Relaxed structures: Pm-3n Nb3Te(110) on F-43m ScNiSb(110)

2 cells of Nb3Te(110) on 3 of ScNiSb(110), with [1-10] along [1-1-2]; the film is strained by +0.0% and +0.0% in the plane and +0.1% along its normal. The learned potential PET-MAD placed the film on the substrate, for up to three pairs of terminations. DFT then relaxed up to 6 Å on each side of the interface, with the rest of the substrate held and the rest of the film rigid, and the same atoms of each slab alone.

The interface (48 Nb, 33 Ni, 33 Sb, 33 Sc and 16 Te atoms), relaxed in r2SCAN+rVV10:
163
Lattice="4.2891 6.0657 0 -8.5783 6.0657 0 0 0 50.4" pbc="T T F"
Sb 0 3.015 6.639
Sb -4.289 9.081 6.639
Sb 0 9.081 6.639
Sc -4.288 6.031 6.841
Sc 0.001 6.031 6.841
Sc -4.288 12.096 6.841
Ni -2.145 4.454 6.941
Ni 2.144 4.454 6.941
Ni -2.145 10.52 6.941
Ni 0 1.508 8.936
Sc -2.142 3.027 8.891
Sb -6.434 6.076 8.921
Sb -2.145 6.076 8.921
Sb 2.144 6.076 8.921
Ni -4.289 7.574 8.936
Ni 0 7.574 8.936
Sc -6.431 9.093 8.891
Sc -2.142 9.093 8.891
Sc 0.002 0.001 11.056
Sb -4.29 3.034 11.054
Sb -0.001 3.034 11.054
Ni -2.145 4.547 11.056
Ni 2.144 4.547 11.056
Sc -4.287 6.067 11.056
Sc 0.002 6.067 11.056
Sb -4.29 9.1 11.054
Ni -2.145 10.612 11.056
Ni 0 1.516 13.182
Sc -2.145 3.033 13.182
Sc 2.145 3.033 13.182
Sb -6.434 6.066 13.182
Sb -2.145 6.066 13.182
Sb 2.145 6.066 13.182
Ni -4.289 7.582 13.182
Ni 0 7.582 13.182
Sc -2.145 9.099 13.182
Sc 0 0 15.327
Sb -4.289 3.033 15.327
Sb 0 3.033 15.327
Ni -6.434 4.549 15.327
Ni -2.145 4.549 15.327
Ni 2.145 4.549 15.327
Sc -4.289 6.066 15.327
Sc 0 6.066 15.327
Sb -4.289 9.099 15.327
Ni 0 1.516 17.471
Sc -2.145 3.033 17.471
Sc 2.145 3.033 17.471
Sb -6.434 6.066 17.471
Sb -2.145 6.066 17.471
Sb 2.145 6.066 17.471
Ni -4.289 7.582 17.471
Ni 0 7.582 17.471
Sc -2.145 9.099 17.471
Sc 0 0 19.616
Sb -4.289 3.033 19.616
Sb 0 3.033 19.616
Ni -6.434 4.549 19.616
Ni -2.145 4.549 19.616
Ni 2.145 4.549 19.616
Sc -4.289 6.066 19.616
Sc 0 6.066 19.616
Sb -4.289 9.099 19.616
Ni 0 1.516 21.76
Sc -2.145 3.033 21.76
Sc 2.145 3.033 21.76
Sb -6.434 6.066 21.76
Sb -2.145 6.066 21.76
Sb 2.145 6.066 21.76
Ni -4.289 7.582 21.76
Ni 0 7.582 21.76
Sc -2.145 9.099 21.76
Sb -4.279 3.035 23.892
Sb -0.027 3.028 23.915
Ni -2.155 4.533 23.918
Ni -6.417 4.556 23.916
Ni 2.143 4.551 23.881
Sc -8.548 6.069 23.912
Sc -4.309 6.077 23.862
Sc -0.007 6.059 23.908
Sb -4.274 9.116 23.877
Ni -4.286 7.622 25.931
Sc 2.077 3.039 25.998
Sb -2.288 6.063 26.024
Sb 2.222 6.09 26.004
Ni 0.007 7.553 25.987
Ni 0.012 1.529 26.088
Sc -2.19 3.024 26.13
Sb -6.362 6.09 26.087
Sc -2.009 9.123 26.072
Sc -0.066 5.704 27.739
Sb -4.265 9.313 27.791
Ni 2.173 4.658 28.142
Ni -6.083 4.743 28.321
Sb -0.045 2.931 28.351
Ni -2.364 4.515 28.424
Sc -8.395 6.058 28.386
Sc -4.301 6.507 28.431
Sb -0.053 8.609 28.577
Nb 1.697 6.42 30.023
Nb -6.013 9.049 29.985
Nb -2.624 9.243 30.013
Nb -1.612 6.294 30.059
Nb -2.094 3.23 30.706
Nb -4.28 4.648 30.787
Nb 0.031 1.681 30.94
Nb -6.411 6.169 30.875
Nb -4.839 10.747 31.635
Nb 0.587 4.797 31.655
Nb -3.742 7.675 31.668
Nb -0.506 7.755 31.73
Te -2.134 5.417 32.687
Te 2.178 7.004 32.728
Te -6.392 8.494 32.715
Te -2.159 9.99 32.704
Nb -3.762 3.195 33.587
Nb -0.481 3.212 33.566
Nb -8.027 6.184 33.579
Nb -4.804 6.21 33.573
Nb 2.166 4.7 34.529
Nb 0.02 6.214 34.538
Nb -2.114 7.723 34.538
Nb -4.27 9.237 34.549
Nb -1.583 1.664 35.459
Nb -5.873 4.697 35.459
Nb -2.656 4.701 35.461
Nb -6.945 7.734 35.461
Te 0.024 3.94 36.39
Te -4.265 6.973 36.39
Te 0.025 8.489 36.391
Te -4.264 11.522 36.391
Nb -1.583 6.215 37.322
Nb 1.633 6.215 37.321
Nb -5.872 9.248 37.322
Nb -2.656 9.248 37.321
Nb 0.025 1.665 38.25
Nb -4.265 4.698 38.25
Nb -2.12 3.182 38.252
Nb -6.409 6.215 38.252
Nb 0.562 4.698 39.188
Nb -3.727 7.731 39.188
Nb -0.512 7.732 39.189
Nb -4.801 10.765 39.189
Te -2.119 5.457 40.089
Te 2.169 6.974 40.089
Te -6.409 8.49 40.089
Te -2.12 10.007 40.089
Nb -0.538 3.149 41.053
Nb -3.702 3.223 41.055
Nb -4.827 6.181 41.053
Nb -7.991 6.256 41.055
Nb 2.172 4.698 41.889
Nb 0.027 6.214 41.892
Nb -2.117 7.731 41.889
Nb -4.262 9.247 41.892
Nb -1.634 1.595 42.833
Nb -5.923 4.628 42.833
Nb -2.602 4.776 42.834
Nb -6.891 7.808 42.834
Te 0.031 3.949 43.81
Te -4.258 6.981 43.81
Te 0.018 8.48 43.805
Te -4.271 11.512 43.805

The strained slab of Pm-3n Nb3Te(110) alone (48 Nb and 16 Te atoms), relaxed in r2SCAN+rVV10:
64
Lattice="4.2891 6.0657 0 -8.5783 6.0657 0 0 0 26.88" pbc="T T F"
Nb -1.715 6.052 6.564
Nb 1.772 6.431 6.565
Nb -6.004 9.085 6.564
Nb -2.517 9.464 6.565
Nb 0.029 1.691 7.457
Nb -2.112 3.211 7.455
Nb -4.26 4.724 7.457
Nb -6.402 6.243 7.455
Nb 0.603 4.773 8.074
Nb -0.541 7.708 8.073
Nb -3.686 7.806 8.074
Nb -4.83 10.74 8.073
Te -2.104 5.496 9.248
Te 2.165 6.986 9.248
Te -6.393 8.529 9.248
Te -2.124 10.019 9.248
Nb -3.736 3.19 10.071
Nb -0.492 3.227 10.071
Nb -8.025 6.223 10.071
Nb -4.781 6.26 10.071
Nb 2.175 4.725 11.053
Nb 0.03 6.241 11.052
Nb -2.114 7.758 11.053
Nb -4.259 9.274 11.052
Nb -1.578 1.69 11.975
Nb -5.867 4.723 11.975
Nb -2.65 4.726 11.976
Nb -6.939 7.759 11.976
Te 0.03 3.965 12.906
Te -4.259 6.998 12.906
Te 0.031 8.515 12.907
Te -4.258 11.548 12.907
Nb -1.577 6.24 13.838
Nb 1.638 6.241 13.837
Nb -5.866 9.273 13.838
Nb -2.651 9.274 13.837
Nb 0.03 1.691 14.765
Nb -2.114 3.207 14.767
Nb -4.259 4.724 14.765
Nb -6.403 6.24 14.767
Nb 0.568 4.723 15.704
Nb -3.721 7.756 15.704
Nb -0.506 7.758 15.705
Nb -4.795 10.791 15.705
Te -2.114 5.483 16.604
Te 2.175 7 16.604
Te -6.403 8.515 16.604
Te -2.114 10.033 16.604
Nb -3.696 3.249 17.571
Nb -0.532 3.174 17.569
Nb -4.822 6.207 17.569
Nb -7.985 6.282 17.571
Nb 2.178 4.723 18.405
Nb 0.032 6.24 18.408
Nb -2.111 7.756 18.405
Nb -4.257 9.272 18.408
Nb -1.628 1.621 19.349
Nb -5.918 4.653 19.349
Nb -2.596 4.801 19.35
Nb -6.885 7.834 19.35
Te 0.037 3.974 20.326
Te -4.253 7.007 20.326
Te 0.024 8.505 20.321
Te -4.265 11.538 20.321

The interface (48 Nb, 33 Ni, 33 Sb, 33 Sc and 16 Te atoms), relaxed in r2SCAN+rVV10:
163
Lattice="4.2891 6.0657 0 -8.5783 6.0657 0 0 0 51.2" pbc="T T F"
Sb 0 3.015 6.638
Sb -4.289 9.081 6.638
Sb 0 9.081 6.638
Sc -4.288 6.031 6.841
Sc 0.001 6.031 6.841
Sc -4.288 12.096 6.841
Ni -2.145 4.454 6.94
Ni 2.144 4.454 6.94
Ni -2.145 10.52 6.94
Ni 0 1.508 8.935
Sc -2.142 3.027 8.891
Sb -6.434 6.076 8.92
Sb -2.145 6.076 8.92
Sb 2.144 6.076 8.92
Ni -4.289 7.574 8.935
Ni 0 7.574 8.935
Sc -6.431 9.093 8.891
Sc -2.142 9.093 8.891
Sc 0.002 0.001 11.055
Sb -4.29 3.034 11.053
Sb -0.001 3.034 11.053
Ni -2.145 4.547 11.055
Ni 2.144 4.547 11.055
Sc -4.287 6.067 11.055
Sc 0.002 6.067 11.055
Sb -4.29 9.1 11.053
Ni -2.145 10.612 11.055
Ni 0 1.516 13.181
Sc -2.145 3.033 13.181
Sc 2.145 3.033 13.181
Sb -6.434 6.066 13.181
Sb -2.145 6.066 13.181
Sb 2.145 6.066 13.181
Ni -4.289 7.582 13.181
Ni 0 7.582 13.181
Sc -2.145 9.099 13.181
Sc 0 0 15.326
Sb -4.289 3.033 15.326
Sb 0 3.033 15.326
Ni -6.434 4.549 15.326
Ni -2.145 4.549 15.326
Ni 2.145 4.549 15.326
Sc -4.289 6.066 15.326
Sc 0 6.066 15.326
Sb -4.289 9.099 15.326
Ni 0 1.516 17.47
Sc -2.145 3.033 17.47
Sc 2.145 3.033 17.47
Sb -6.434 6.066 17.47
Sb -2.145 6.066 17.47
Sb 2.145 6.066 17.47
Ni -4.289 7.582 17.47
Ni 0 7.582 17.47
Sc -2.145 9.099 17.47
Sc 0 0 19.615
Sb -4.289 3.033 19.615
Sb 0 3.033 19.615
Ni -6.434 4.549 19.615
Ni -2.145 4.549 19.615
Ni 2.145 4.549 19.615
Sc -4.289 6.066 19.615
Sc 0 6.066 19.615
Sb -4.289 9.099 19.615
Ni 0 1.516 21.76
Sc -2.145 3.033 21.76
Sc 2.145 3.033 21.76
Sb -6.434 6.066 21.76
Sb -2.145 6.066 21.76
Sb 2.145 6.066 21.76
Ni -4.289 7.582 21.76
Ni 0 7.582 21.76
Sc -2.145 9.099 21.76
Sc 0 0.002 23.894
Sb 0.017 3.029 23.905
Ni -2.156 4.549 23.859
Ni 2.156 4.539 23.917
Ni -6.43 4.555 23.887
Sc -0.002 6.043 23.905
Sc -4.288 6.088 23.898
Sb -4.28 9.107 23.922
Sb -0.029 9.093 23.861
Sc -2.232 2.973 25.904
Ni 0.018 1.495 26.026
Sb -6.414 6.117 26.013
Sb -2.219 6.078 26.011
Ni -0.037 7.526 25.998
Sb 2.209 6.039 26.079
Ni -4.274 7.629 26.074
Sc -6.401 9.14 26.127
Sc -2.075 9.159 26.058
Ni -2.349 4.413 27.857
Sb -0.225 3.038 28.023
Sc 0.053 5.953 28.055
Sb -3.958 9.02 28.248
Ni 2.251 4.566 28.316
Sc -8.367 6.038 28.324
Sb -0.001 8.898 28.276
Sc -4.653 5.809 28.368
Ni -2.049 9.791 29.823
Te -6.499 7.922 29.898
Te -2.1 5.418 30.02
Nb 0.482 4.162 30.61
Nb -4.861 10.506 30.603
Nb -3.836 7.485 30.721
Nb -0.449 7.649 30.775
Nb -6.541 5.79 31.628
Nb -0.1 1.309 31.654
Nb -2.179 2.936 31.711
Nb -4.324 4.412 31.662
Nb 1.53 5.952 32.387
Nb -2.698 8.944 32.455
Nb -5.903 8.987 32.487
Nb -1.598 6.015 32.638
Te -4.37 11.197 33.448
Te -0.011 3.664 33.45
Te -4.35 6.684 33.458
Te -0.021 8.23 33.512
Nb -1.65 1.363 34.347
Nb -5.943 4.412 34.363
Nb -2.706 4.416 34.395
Nb -7.038 7.432 34.365
Nb 2.095 4.404 35.318
Nb -0.039 5.918 35.337
Nb -2.194 7.442 35.333
Nb -4.335 8.951 35.323
Nb -3.804 2.884 36.242
Nb -0.584 2.885 36.241
Nb -8.093 5.917 36.242
Nb -4.873 5.918 36.241
Te -2.193 5.159 37.173
Te 2.096 6.676 37.172
Te -6.482 8.192 37.173
Te -2.193 9.709 37.172
Nb 0.487 4.402 38.103
Nb -3.802 7.435 38.103
Nb -0.584 7.433 38.104
Nb -4.874 10.466 38.104
Nb -0.048 1.369 39.032
Nb -2.193 2.885 39.033
Nb -4.337 4.402 39.032
Nb -6.482 5.918 39.033
Nb -1.666 5.906 39.988
Nb 1.563 5.919 39.969
Nb -5.955 8.939 39.988
Nb -2.726 8.952 39.969
Te -0.049 3.64 40.84
Te -4.338 6.673 40.84
Te -0.043 8.2 40.854
Te -4.332 11.233 40.854
Nb -1.63 1.41 41.853
Nb -5.919 4.443 41.853
Nb -2.753 4.366 41.949
Nb -7.043 7.399 41.949
Nb 2.09 4.395 42.644
Nb -0.048 5.908 42.645
Nb -2.199 7.428 42.644
Nb -4.337 8.941 42.645
Nb -0.556 2.941 43.533
Nb -4.845 5.974 43.533
Nb 0.362 8.788 43.611
Nb -3.927 11.821 43.611
Te 2.087 6.675 44.621
Te -2.203 9.708 44.621

The strained slab of Pm-3n Nb3Te(110) alone (48 Nb and 16 Te atoms), relaxed in r2SCAN+rVV10:
64
Lattice="4.2891 6.0657 0 -8.5783 6.0657 0 0 0 28" pbc="T T F"
Te -2.173 5.191 6.57
Te -6.462 8.224 6.571
Nb 0.354 4.216 7.567
Nb -3.936 7.248 7.567
Nb -0.527 7.519 7.615
Nb -4.818 10.554 7.615
Nb -0.033 1.38 8.517
Nb -2.19 2.905 8.517
Nb -4.322 4.413 8.517
Nb -6.479 5.938 8.518
Nb 1.544 5.898 9.192
Nb -2.745 8.931 9.192
Nb -1.614 5.982 9.332
Nb -5.902 9.015 9.332
Te -0.03 3.672 10.312
Te -4.319 6.705 10.312
Te -0.041 8.205 10.3
Te -4.33 11.238 10.3
Nb -1.655 1.373 11.161
Nb -5.944 4.406 11.161
Nb -2.716 4.422 11.201
Nb -7.006 7.455 11.201
Nb 2.106 4.412 12.139
Nb -0.044 5.932 12.139
Nb -2.183 7.445 12.139
Nb -4.333 8.965 12.139
Nb -3.801 2.891 13.067
Nb -0.58 2.892 13.066
Nb -8.09 5.924 13.067
Nb -4.87 5.925 13.066
Te -2.19 5.166 13.997
Te 2.099 6.683 13.997
Te -6.479 8.199 13.997
Te -2.19 9.716 13.997
Nb 0.49 4.408 14.927
Nb -3.799 7.441 14.927
Nb -0.581 7.44 14.928
Nb -4.87 10.473 14.928
Nb -0.045 1.375 15.856
Nb -2.19 2.891 15.858
Nb -4.334 4.408 15.856
Nb -6.479 5.924 15.858
Nb -1.663 5.913 16.812
Nb 1.566 5.926 16.793
Nb -5.952 8.946 16.812
Nb -2.723 8.959 16.793
Te -0.046 3.647 17.664
Te -4.335 6.68 17.664
Te -0.04 8.207 17.679
Te -4.329 11.24 17.679
Nb -1.627 1.417 18.677
Nb -5.916 4.45 18.677
Nb -2.75 4.373 18.773
Nb -7.04 7.405 18.773
Nb 2.093 4.402 19.468
Nb -0.044 5.914 19.469
Nb -2.196 7.435 19.468
Nb -4.334 8.947 19.469
Nb -0.553 2.948 20.357
Nb -4.842 5.981 20.357
Nb 0.365 8.795 20.436
Nb -3.924 11.828 20.436
Te 2.09 6.682 21.445
Te -2.199 9.715 21.445
